Relaxed point defects in Rb2InAs7Ge4 (Cm)

Each is one defect in a periodic cell, named by the atoms that it adds and removes. Nearby atoms may have rearranged, and its site needn't be the most stable one. Unless it was free, the lattice is the bulk crystal's, which may come from another functional.

One Rb vacancy (As56Ge32In8Rb15, charge -1), relaxed in r2SCAN:
111
Lattice="0.0041 -7.6677 12.5203 0.0041 7.6677 12.5203 -16.645 0 0.0695" pbc="T T T"
Ge -12.246 0.001 1.063
As -5.463 0.001 1.388
Ge -10.232 -0.001 2.596
Ge -13.293 -1.914 3.822
Ge -4.991 0.001 3.809
Ge -13.293 1.912 3.822
As -10.867 -1.919 4.08
As -2.576 0.001 4.081
As -10.867 1.917 4.08
As -6.162 -1.923 4.808
As -14.464 -0.001 4.84
As -6.162 1.923 4.808
Rb -8.925 -3.834 6.386
Rb -0.594 -1.916 6.36
Rb -8.928 0.001 6.388
Rb -0.595 1.921 6.359
Rb -8.924 3.836 6.384
In -4.88 -1.916 7.15
In -13.192 -3.839 7.182
In -13.196 -0.001 7.186
In -4.881 1.917 7.15
In -13.191 3.836 7.182
As -3.244 -3.832 7.801
As -11.558 -1.919 7.834
As -3.24 0 7.798
As -11.556 1.916 7.833
As -3.244 3.833 7.801
As -15.302 -3.85 8.902
As -7 -1.909 8.866
As -15.311 0 8.911
As -7.002 1.911 8.865
As -15.301 3.848 8.901
Ge -12.272 -5.756 10.122
Ge -3.962 -3.846 10.105
Ge -12.276 -1.925 10.134
Ge -3.95 0 10.103
Ge -12.275 1.923 10.134
Ge -3.962 3.847 10.105
Ge -12.27 5.753 10.123
As -14.727 -5.778 10.403
As -6.418 -3.828 10.361
As -14.735 -1.932 10.403
As -6.41 0.002 10.367
As -14.733 1.931 10.403
As -6.418 3.829 10.361
As -14.725 5.775 10.404
As -2.935 -5.753 11.278
As -11.254 -3.841 11.308
As -2.94 -1.925 11.278
As -11.267 -0.002 11.31
As -2.941 1.925 11.276
As -11.252 3.838 11.309
As -2.933 5.753 11.278
Rb -8.35 -5.754 12.74
Rb -0.041 -4.101 12.701
Rb -8.354 -1.92 12.741
Rb -0.039 -0.002 12.708
Rb -8.352 1.916 12.743
Rb -0.041 4.099 12.699
Rb -8.35 5.75 12.74
Ge -3.913 -5.755 13.569
Ge -12.25 -3.849 13.591
Ge -3.928 -1.922 13.561
Ge -12.27 0 13.586
Ge -3.927 1.925 13.56
Ge -12.249 3.849 13.591
Ge -3.911 5.759 13.569
As -13.785 -5.766 13.927
As -5.461 -3.84 13.911
As -13.791 -1.931 13.931
As -5.456 0.002 13.91
As -13.791 1.932 13.931
As -5.459 3.843 13.909
As -13.784 5.766 13.927
Ge -1.891 -5.785 15.104
Ge -10.231 -3.833 15.115
Ge -1.906 -1.943 15.08
Ge -10.249 -0.001 15.106
Ge -1.906 1.944 15.08
Ge -10.23 3.832 15.115
Ge -1.889 5.787 15.104
Ge -4.974 -3.829 16.329
Ge -13.297 -1.921 16.346
Ge -4.959 0.001 16.325
Ge -13.297 1.92 16.346
Ge -4.973 3.831 16.327
As -2.53 0 16.549
As -2.556 -3.843 16.577
As -10.871 -1.916 16.596
As -10.871 1.914 16.596
As -2.555 3.845 16.577
As -6.15 -1.907 17.326
As -6.149 1.91 17.326
As -14.461 -3.84 17.356
As -14.463 -0.001 17.352
As -14.462 3.838 17.356
Rb -0.6 -1.914 18.877
Rb -8.921 0.002 18.903
Rb -0.6 1.918 18.878
In -4.874 -1.917 19.67
In -13.186 -0.002 19.701
In -4.874 1.917 19.67
As -11.541 -1.918 20.341
As -3.237 0 20.318
As -11.542 1.915 20.341
As -6.992 -1.916 21.388
As -15.297 -0.002 21.407
As -6.992 1.917 21.388
Ge -3.942 0 22.624
As -6.401 0.001 22.883
As -11.239 -0.001 23.822

In in place of one Ge atom (As56Ge31In9Rb16, charge -1), relaxed in r2SCAN:
112
Lattice="0.0041 -7.6677 12.5203 0.0041 7.6677 12.5203 -16.645 0 0.0695" pbc="T T T"
Rb -0.068 -0.004 0.174
Ge -12.253 0.001 1.075
As -5.463 -0.001 1.394
Ge -10.235 0 2.597
Ge -13.297 -1.917 3.842
Ge -4.973 -0.001 3.81
Ge -13.297 1.917 3.843
As -2.535 -0.002 4.017
As -10.872 -1.916 4.084
As -10.872 1.915 4.084
As -6.165 -1.917 4.797
As -14.473 0 4.842
As -6.166 1.914 4.797
Rb -0.616 -1.915 6.342
Rb -0.616 1.916 6.344
Rb -8.902 -3.829 6.396
Rb -8.896 0.001 6.415
Rb -8.902 3.831 6.395
In -13.2 -3.834 7.189
In -4.882 -1.902 7.153
In -13.203 -0.001 7.191
In -4.883 1.896 7.153
In -13.2 3.832 7.189
As -3.202 -0.003 7.595
As -3.238 -3.823 7.812
As -11.56 -1.917 7.83
As -11.56 1.915 7.829
As -3.241 3.818 7.813
As -15.316 -3.835 8.907
As -7.02 -1.943 8.853
As -15.316 -0.001 8.913
As -7.021 1.937 8.852
As -15.316 3.833 8.907
Ge -12.268 -5.753 10.132
Ge -3.926 -3.837 10.125
Ge -12.273 -1.916 10.133
In -3.853 -0.002 10.104
Ge -12.272 1.914 10.132
Ge -3.927 3.834 10.125
Ge -12.268 5.751 10.133
As -14.725 -5.75 10.404
As -6.398 -3.823 10.365
As -14.73 -1.92 10.406
As -6.51 -0.002 10.372
As -14.729 1.919 10.406
As -6.399 3.818 10.364
As -14.725 5.749 10.404
As -2.95 -5.779 11.267
As -11.262 -3.834 11.317
As -11.259 -0.001 11.317
As -11.262 3.832 11.317
As -2.949 5.774 11.268
As -2.798 -2.076 11.367
As -2.8 2.073 11.368
Rb -8.319 -5.746 12.747
Rb -0.021 -3.849 12.746
Rb -8.323 -1.91 12.741
Rb -0.09 -0.003 12.692
Rb -8.323 1.904 12.741
Rb -0.02 3.842 12.745
Rb -8.319 5.74 12.747
Ge -3.938 -5.747 13.547
Ge -3.939 5.745 13.547
Ge -12.258 -3.832 13.598
Ge -3.874 -1.942 13.574
Ge -12.257 0 13.595
Ge -3.876 1.939 13.574
Ge -12.258 3.833 13.598
As -13.788 -5.755 13.946
As -5.449 -3.817 13.915
As -13.794 -1.914 13.946
As -5.411 -0.002 13.886
As -13.793 1.915 13.946
As -5.45 3.815 13.916
As -13.787 5.756 13.946
Ge -1.925 -5.746 15.066
Ge -10.236 -3.833 15.119
Ge -1.903 -1.912 15.148
Ge -10.238 0 15.118
Ge -1.903 1.909 15.146
Ge -10.237 3.833 15.119
Ge -1.925 5.742 15.065
Ge -4.979 -3.845 16.33
Ge -4.969 -0.002 16.313
Ge -4.98 3.841 16.33
Ge -13.298 -1.916 16.363
Ge -13.298 1.916 16.363
As -2.554 -3.856 16.59
As -10.873 -1.916 16.606
As -2.556 -0.001 16.631
As -10.873 1.916 16.605
As -2.555 3.852 16.588
As -6.143 -1.917 17.326
As -6.143 1.913 17.327
As -14.472 -3.834 17.364
As -14.476 0 17.367
As -14.472 3.834 17.364
Rb -0.627 -1.926 18.902
Rb -8.893 0.001 18.921
Rb -0.626 1.927 18.9
In -4.871 -1.933 19.68
In -13.191 -0.001 19.705
In -4.87 1.929 19.68
As -11.553 -1.919 20.35
As -3.249 -0.003 20.324
As -11.553 1.918 20.35
As -6.993 -1.931 21.394
As -15.302 -0.001 21.429
As -6.994 1.929 21.393
Ge -3.968 -0.003 22.624
As -6.421 0 22.879
As -11.247 -0.001 23.836
